Relaxed structures: Zn0.125Cd0.875Te/Hg0.5625Mg0.4375S0.125Se0.125Te0.75 on Zn0.25Cd0.75Te(001)

Each layer is strained to the substrate's lattice, and an alloy is one quasirandom cell.

Bulk Hg0.5625Mg0.4375S0.125Se0.125Te0.75, strained in its (001) plane (9 Hg, 7 Mg, 2 S, 2 Se and 12 Te atoms), relaxed in r2SCAN+rVV10:
32
Lattice="9.0764 0 0 0 9.0764 0 0 0 12.4977" pbc="T T T"
Mg 9.024 4.598 0.515
Mg 4.563 4.567 0.819
Hg 4.664 9.007 0.764
Hg 8.972 0.094 0.856
Te 2.181 4.569 2.204
Te 6.88 4.614 2.292
Te 2.268 9.022 2.299
S 6.825 9.016 2.293
Hg 6.792 2.151 3.717
Hg 2.328 2.301 3.839
Mg 6.958 7.024 3.761
Hg 2.186 6.753 3.999
Te 9.061 2.227 5.387
Te 4.639 6.791 5.389
Se 8.975 6.831 5.383
Te 4.585 2.239 5.498
Hg 8.981 4.583 6.915
Hg 9.045 8.999 6.979
Mg 4.561 4.568 7.061
Hg 4.516 8.989 7.151
Te 2.213 4.663 8.596
Te 6.804 4.563 8.696
Te 2.183 8.993 8.711
Te 6.855 9.025 8.741
Hg 2.208 2.318 10.167
Mg 6.973 2.265 10.243
Mg 1.993 6.795 10.422
Mg 7.063 6.781 10.36
Te 4.551 6.745 11.622
Te 4.599 2.291 11.734
Se 9.037 2.307 11.759
S 9.042 6.763 11.793

A superlattice of the two layers (20 Cd, 14 Hg, 10 Mg, 3 S, 3 Se, 42 Te and 4 Zn atoms), relaxed in r2SCAN:
96
Lattice="9.0764 0 0 0 9.0764 0 0 0 38.3926" pbc="T T T"
Cd 8.979 4.64 0.726
Cd 4.608 4.543 0.77
Zn 9.02 9.003 0.81
Cd 4.553 0.004 0.852
Te 2.247 4.56 2.307
Te 2.139 9.052 2.308
Te 6.899 0.086 2.442
Te 6.807 4.446 2.52
Zn 6.834 2.243 4.015
Cd 2.233 2.27 3.955
Cd 2.246 6.803 4.003
Cd 6.808 6.829 4.041
Te 4.62 2.26 5.517
Te 8.982 2.271 5.574
Te 0.002 6.796 5.692
Te 4.515 6.802 5.666
Cd 4.541 0.039 7.27
Cd 9.059 0.031 7.29
Cd 4.547 4.486 7.288
Cd 9.056 4.497 7.31
Te 2.266 0.004 8.938
Te 2.26 4.522 8.97
Te 6.805 4.527 8.995
Te 6.796 9.074 8.96
Cd 2.24 2.247 10.634
Cd 6.829 2.246 10.65
Cd 2.235 6.818 10.641
Cd 6.828 6.816 10.65
Te 0.003 2.163 12.349
Te 4.53 2.266 12.264
Te 4.536 6.79 12.286
Te 9.066 6.902 12.382
Cd 4.554 0.002 13.931
Zn 9.056 0.017 13.914
Cd 0.005 4.514 13.926
Cd 4.543 4.514 13.951
Te 2.159 9.074 15.441
Te 6.914 0.086 15.503
Te 6.82 4.412 15.611
Te 2.268 4.524 15.603
Zn 6.839 2.214 17.109
Cd 6.863 6.82 17.094
Cd 2.273 2.193 17.213
Cd 2.228 6.864 17.186
Te 4.698 2.221 18.698
Te 8.947 2.253 18.725
Te 4.579 6.79 18.744
Te 9.047 6.808 18.853
Mg 4.601 4.507 20.319
Mg 9.019 4.491 20.366
Hg 4.702 9.038 20.437
Hg 8.932 0.051 20.512
Te 2.283 4.538 21.855
Te 6.797 4.613 21.992
S 6.807 9.041 22.035
Te 2.292 9.073 21.957
Hg 6.771 2.167 23.462
Mg 6.936 7.034 23.468
Hg 2.386 2.303 23.558
Hg 2.23 6.782 23.616
Se 9.007 6.831 25.032
Te 0.01 2.243 25.074
Te 4.638 6.782 25.103
Te 4.594 2.252 25.269
Hg 8.995 4.601 26.609
Hg 9.061 8.995 26.657
Mg 4.558 4.586 26.798
Hg 4.532 8.969 26.872
Te 2.216 4.675 28.318
Te 6.817 4.572 28.403
Te 2.189 8.993 28.427
Te 6.88 9.032 28.455
Hg 2.237 2.323 29.875
Mg 6.971 2.278 29.959
Mg 2.02 6.802 30.141
Mg 7.063 6.785 30.067
Te 4.564 6.719 31.369
Te 4.61 2.324 31.489
Se 9.044 2.335 31.458
S 9.053 6.762 31.476
Mg 9.04 4.623 32.712
Hg 8.981 0.101 33.011
Hg 4.678 9.01 32.969
Mg 4.558 4.578 33.123
Te 2.143 4.608 34.473
Te 6.929 4.643 34.523
Te 2.252 9.016 34.485
S 6.858 9.011 34.48
Hg 6.873 2.149 35.899
Hg 2.191 2.28 36.035
Mg 6.989 7.058 35.987
Hg 2.102 6.807 36.269
Te 4.568 2.244 37.544
Te 4.637 6.846 37.543
Te 9.025 2.15 37.721
Se 8.921 6.976 37.747
